Relaxed structures from a DFT study of these cases:
- Ag in place of one Sc atom 0.2 Å below the Al/Sc-terminated Al3Sc(111) surface
- Ag in place of one Sc atom 2.6 Å below the Al/Sc-terminated Al3Sc(111) surface
- Ag in place of one Sc atom 4.9 Å below the Al/Sc-terminated Al3Sc(111) surface

They can include metastable forms, forms that only their symmetry keeps from distorting, and reference structures, such as a clean host or a free molecule. Many lattices were held, and may come from another functional. Learned potentials proposed many of the starting structures, and made any amorphous part.

A slab (1 Ag, 54 Al and 17 Sc atoms), relaxed in rev-vdW-DF2 with the first 24 atoms held:
72
Lattice="10.0212 0 0 -5.0106 8.6786 0 0 0 25.3" pbc="T T F"
Sc 3.34 0 5.5
Al 8.351 0 5.5
Al 0.835 1.446 5.5
Al 5.846 1.446 5.5
Sc -1.67 2.893 5.5
Al 3.34 2.893 5.5
Al 0.835 4.339 5.5
Al 5.846 4.339 5.5
Al -1.67 5.786 5.5
Sc 3.34 5.786 5.5
Al -4.176 7.232 5.5
Al 0.835 7.232 5.5
Al 1.67 0 7.862
Sc 6.681 0 7.862
Al -0.835 1.446 7.862
Al 4.176 1.446 7.862
Sc 1.67 2.893 7.862
Al 6.681 2.893 7.862
Al -0.835 4.339 7.862
Al 4.175 4.339 7.862
Sc -3.34 5.786 7.862
Al 1.67 5.786 7.862
Al -0.835 7.232 7.862
Al 4.175 7.232 7.862
Sc 0.002 0.002 10.247
Al 5.018 0.003 10.241
Al 7.517 1.448 10.237
Al 2.504 1.454 10.241
Al 0.005 2.895 10.236
Al -2.506 4.34 10.239
Al 2.506 4.342 10.237
Sc 0 5.789 10.247
Al 5.011 5.786 10.239
Al -2.506 7.232 10.236
Al 2.504 7.238 10.236
Sc 5.011 2.894 10.254
Sc 3.339 0 12.612
Al 8.349 0.003 12.607
Al 0.838 1.439 12.614
Al 5.848 1.446 12.618
Sc -1.667 2.895 12.624
Al 3.337 2.895 12.618
Al 0.837 4.341 12.607
Al 5.841 4.332 12.634
Al -1.67 5.781 12.611
Sc 3.339 5.79 12.624
Al 0.825 7.232 12.615
Al 5.84 7.23 12.611
Sc 1.631 2.893 14.94
Sc -3.319 5.824 14.93
Sc 1.689 8.645 14.941
Al 1.716 0.014 15.025
Al 9.15 1.478 15.032
Al -0.866 4.322 15.029
Al 1.714 5.771 15.032
Al 4.175 7.197 15.029
Al -0.847 7.279 15.025
Al 4.189 1.471 15.088
Al 6.658 2.89 15.096
Al 4.183 4.319 15.097
Sc 0.001 0.01 17.304
Sc 0.007 5.792 17.304
Al 4.989 0.019 17.447
Al 2.532 1.437 17.448
Al 7.52 1.467 17.501
Al -0.019 2.904 17.505
Al -2.494 4.347 17.483
Al 2.519 4.354 17.5
Al 5.012 5.801 17.483
Al 2.523 7.222 17.506
Al -2.488 7.264 17.538
Ag 5.035 2.936 17.714

A slab (1 Ag, 54 Al and 17 Sc atoms), relaxed in rev-vdW-DF2 with the first 24 atoms held:
72
Lattice="10.0212 0 0 -5.0106 8.6786 0 0 0 25.3" pbc="T T F"
Sc 3.34 0 5.5
Al 8.351 0 5.5
Al 0.835 1.446 5.5
Al 5.846 1.446 5.5
Sc -1.67 2.893 5.5
Al 3.34 2.893 5.5
Al 0.835 4.339 5.5
Al 5.846 4.339 5.5
Al -1.67 5.786 5.5
Sc 3.34 5.786 5.5
Al -4.176 7.232 5.5
Al 0.835 7.232 5.5
Al 1.67 0 7.862
Sc 6.681 0 7.862
Al -0.835 1.446 7.862
Al 4.176 1.446 7.862
Sc 1.67 2.893 7.862
Al 6.681 2.893 7.862
Al -0.835 4.339 7.862
Al 4.175 4.339 7.862
Sc -3.34 5.786 7.862
Al 1.67 5.786 7.862
Al -0.835 7.232 7.862
Al 4.175 7.232 7.862
Sc -0.002 0.007 10.23
Al 7.51 1.447 10.238
Al 2.499 1.451 10.242
Al 0.005 2.898 10.24
Sc 5.008 2.889 10.233
Al 2.509 4.335 10.239
Al 7.511 4.345 10.249
Sc 0.006 5.788 10.23
Al 5.017 5.784 10.249
Al -2.506 7.231 10.249
Al 2.507 7.239 10.24
Al 0.006 8.676 10.242
Sc 3.359 0.034 12.605
Al 0.834 1.43 12.623
Al 5.843 1.467 12.626
Al 3.358 2.901 12.625
Sc 8.362 2.867 12.61
Al 0.818 4.347 12.618
Al 5.86 4.365 12.649
Al -1.702 5.785 12.64
Sc 3.311 5.784 12.61
Al 0.82 7.223 12.623
Al 5.86 7.205 12.641
Al 3.354 8.668 12.618
Sc 1.668 2.888 14.95
Sc 1.665 8.675 14.95
Al 4.148 1.401 15.029
Al 9.163 1.479 15.017
Al 6.697 2.929 15.011
Al -0.881 4.337 15.017
Al 4.197 4.372 15.01
Al 1.709 5.783 15.018
Al -0.868 7.231 15.006
Al 4.194 7.193 15.018
Al -3.327 8.651 15.007
Ag -3.325 5.818 15.241
Sc 10.005 0.025 17.306
Sc 4.991 2.862 17.316
Sc 0.026 5.786 17.305
Al 2.5 1.427 17.471
Al 7.512 1.463 17.49
Al -0.026 2.906 17.464
Al 2.518 4.346 17.49
Al 2.526 7.218 17.465
Al -0.017 8.666 17.471
Al 7.51 4.34 17.576
Al 5.011 5.783 17.577
Al -2.499 7.247 17.613

A slab (1 Ag, 54 Al and 17 Sc atoms), relaxed in rev-vdW-DF2 with the first 24 atoms held:
72
Lattice="10.0212 0 0 -5.0106 8.6786 0 0 0 25.3" pbc="T T F"
Sc 3.34 0 5.5
Al 8.351 0 5.5
Al 0.835 1.446 5.5
Al 5.846 1.446 5.5
Sc -1.67 2.893 5.5
Al 3.34 2.893 5.5
Al 0.835 4.339 5.5
Al 5.846 4.339 5.5
Al -1.67 5.786 5.5
Sc 3.34 5.786 5.5
Al -4.176 7.232 5.5
Al 0.835 7.232 5.5
Al 1.67 0 7.862
Sc 6.681 0 7.862
Al -0.835 1.446 7.862
Al 4.176 1.446 7.862
Sc 1.67 2.893 7.862
Al 6.681 2.893 7.862
Al -0.835 4.339 7.862
Al 4.175 4.339 7.862
Sc -3.34 5.786 7.862
Al 1.67 5.786 7.862
Al -0.835 7.232 7.862
Al 4.175 7.232 7.862
Sc 9.99 0.001 10.231
Al 7.504 1.45 10.249
Al 0.008 2.884 10.249
Sc 5.029 2.926 10.226
Al 2.514 4.331 10.249
Sc 0.016 5.759 10.231
Al 2.494 7.235 10.249
Al 4.981 0.001 10.273
Al 2.521 1.422 10.274
Al -2.504 4.354 10.25
Al 5.022 5.795 10.25
Al -2.49 7.259 10.275
Al 0.859 1.433 12.609
Al 5.832 1.431 12.6
Sc -1.671 2.895 12.624
Al 3.332 2.875 12.6
Al 0.829 4.346 12.612
Al 5.838 4.327 12.61
Al -1.672 5.806 12.61
Sc 3.341 5.787 12.624
Al -4.158 7.242 12.61
Al 0.81 7.247 12.608
Al 3.347 8.678 12.612
Ag 3.346 0.007 12.826
Sc 1.652 2.915 14.949
Sc 6.654 5.743 14.948
Sc 1.695 8.675 14.949
Al 9.173 1.464 15.02
Al 6.696 2.883 15.01
Al -0.858 4.313 15.026
Al 4.156 4.35 15.01
Al 1.689 5.785 15.019
Al -0.842 7.221 15.033
Al 4.161 7.201 15.026
Al -3.349 8.669 15.032
Al 4.169 1.439 15.05
Sc 5.013 2.902 17.319
Sc 0.003 5.764 17.324
Sc 4.987 8.672 17.324
Al 2.506 1.424 17.463
Al 7.519 1.463 17.538
Al -0.022 2.884 17.51
Al 7.525 4.321 17.493
Al 2.514 4.353 17.538
Al 4.986 5.787 17.493
Al -2.506 7.236 17.51
Al 2.505 7.211 17.51
Al -0.024 8.67 17.463
